Relaxed structures from a DFT study of a vacancy of O in Y2O3 (Ia-3)

They can include metastable forms and reference structures, such as a clean host or a free molecule. Learned potentials proposed many of the starting structures, and made any amorphous part.

A periodic cell (O95Y64), relaxed in r2SCAN:
159
Lattice="0 -10.6089 -10.6089 10.6089 0 10.6089 -10.6089 -10.6089 0" pbc="T T T"
O -1.61 -11.883 -9.446
O -4.147 -14.302 -9.334
O -6.579 -17.074 -8.994
Y -7.959 -18.567 -7.955
Y -4.961 -15.912 -7.957
Y -2.652 -13.26 -7.956
Y -0.346 -10.608 -7.956
O -6.581 -14.756 -6.914
O -4.031 -11.767 -6.912
O 1.273 -9.45 -6.911
O -6.464 -19.611 -6.58
O -4.151 -17.52 -6.581
O -1.161 -12.216 -6.577
O -9.002 -17.188 -6.462
O -3.701 -14.634 -6.466
O -1.612 -9.334 -6.461
Y -5.301 -13.267 -5.649
Y -0.001 -7.957 -5.648
Y -2.661 -16.252 -5.305
Y -7.957 -15.57 -5.304
Y -2.655 -10.953 -5.303
Y 2.652 -10.264 -5.304
Y -5.304 -18.567 -4.959
Y -0.001 -13.259 -4.959
O -3.698 -19.948 -4.149
O -1.177 -17.498 -4.059
O -6.914 -17.189 -4.145
O -1.609 -14.634 -4.147
O 1.608 -11.88 -4.144
O -3.71 -9.334 -4.145
O -6.459 -14.309 -4.03
O -4.148 -12.217 -4.029
O 1.158 -8.999 -4.03
O -1.161 -6.916 -4.029
O -4.03 -17.08 -3.694
O -9.334 -14.752 -3.696
O 1.276 -14.749 -3.695
O -1.276 -11.764 -3.695
O 4.029 -9.45 -3.696
Y -2.633 -18.581 -2.667
Y -5.646 -15.919 -2.65
Y -0.335 -15.923 -2.662
Y -2.648 -13.263 -2.652
Y 2.652 -13.258 -2.652
Y -4.963 -10.61 -2.651
Y 0.344 -10.607 -2.652
Y 5.65 -10.608 -2.652
Y -2.656 -7.955 -2.652
Y 2.652 -7.957 -2.652
Y -0.345 -5.304 -2.652
Y -7.951 -13.265 -2.65
O -1.281 -20.079 -1.586
O 1.29 -17.061 -1.588
O -4.026 -14.756 -1.609
O -6.574 -11.77 -1.608
O 4.029 -11.764 -1.607
O -1.277 -9.449 -1.61
O 1.274 -6.462 -1.608
O -1.154 -14.31 -1.277
O -9.43 -12.243 -1.258
O 1.157 -12.216 -1.272
O -4.152 -9 -1.275
O 6.467 -8.999 -1.277
O 4.144 -6.916 -1.273
O -1.16 -3.696 -1.273
O -1.599 -17.196 -1.171
O -6.907 -14.644 -1.157
O 3.696 -14.634 -1.157
O -3.696 -11.881 -1.161
O 6.91 -11.885 -1.158
O 1.607 -9.334 -1.159
O -1.611 -6.579 -1.159
Y 0.005 -18.57 -0.353
Y -5.301 -13.264 -0.345
Y 5.303 -13.258 -0.343
Y -0.001 -7.956 -0.346
Y 2.655 -16.247 0.013
Y -2.647 -15.574 -0.005
Y -7.954 -10.959 -0.002
Y 2.65 -10.952 0.001
Y -2.652 -10.264 -0.001
Y 7.95 -10.267 0.007
Y 2.653 -5.652 0.002
Y -2.653 -4.958 0.001
Y -0.003 -13.26 0.345
Y 5.305 -7.957 0.343
Y -5.302 -7.957 0.351
Y -0.001 -2.657 0.352
O 1.606 -14.636 1.162
O -1.608 -11.881 1.161
O -6.918 -9.334 1.154
O 3.693 -9.335 1.162
O -3.699 -6.576 1.156
O 6.915 -6.58 1.157
O 1.609 -4.034 1.162
O 1.158 -17.523 1.276
O -4.142 -14.307 1.272
O -6.463 -12.218 1.273
O 4.144 -12.218 1.274
O -1.158 -9 1.272
O 9.451 -8.997 1.277
O 1.16 -6.918 1.274
O -1.274 -14.755 1.607
O 1.275 -11.763 1.615
O -4.033 -9.449 1.606
O 6.576 -9.448 1.612
O 4.03 -6.468 1.613
O -1.276 -4.144 1.609
O 1.275 -1.158 1.61
Y 2.65 -13.266 2.649
Y 4.963 -10.61 2.647
Y -2.657 -7.953 2.647
Y 0.342 -15.915 2.654
Y -2.653 -13.261 2.653
Y -5.649 -10.61 2.653
Y -0.346 -10.605 2.658
Y 2.65 -7.958 2.659
Y 7.957 -7.956 2.652
Y 0.345 -5.303 2.65
Y 5.649 -5.304 2.652
Y 2.652 -2.654 2.655
O -4.028 -11.766 3.696
O 1.271 -9.446 3.737
O -1.286 -6.454 3.685
O 9.333 -6.463 3.696
O 4.028 -4.149 3.699
O 1.159 -14.305 4.031
O -1.158 -12.217 4.03
O 4.149 -9.011 4.03
O 6.459 -6.914 4.031
O 1.158 -3.695 4.032
O 3.697 -11.893 4.143
O -1.619 -9.326 4.128
O 1.597 -6.576 4.136
O 6.913 -4.031 4.145
O 3.696 -1.274 4.145
Y -0.027 -7.94 4.948
Y 5.304 -2.651 4.959
Y -2.644 -10.949 5.307
Y 2.672 -10.296 5.292
Y 7.956 -5.651 5.305
Y 2.646 -4.967 5.31
Y 5.298 -7.954 5.648
Y 0.001 -13.261 5.65
O 1.607 -11.871 6.479
O 3.708 -6.571 6.476
O 9.002 -4.035 6.462
O 4.144 -3.692 6.579
O 6.463 -1.609 6.577
O -1.283 -11.792 6.92
O 3.996 -9.448 6.916
O 6.579 -6.462 6.914
Y 0.293 -10.661 8.001
Y 2.685 -7.933 7.995
Y 4.965 -5.293 7.957
Y 7.949 -2.66 7.956
O 6.578 -4.145 9.004
O 4.157 -6.901 9.343
O 1.606 -9.342 9.413
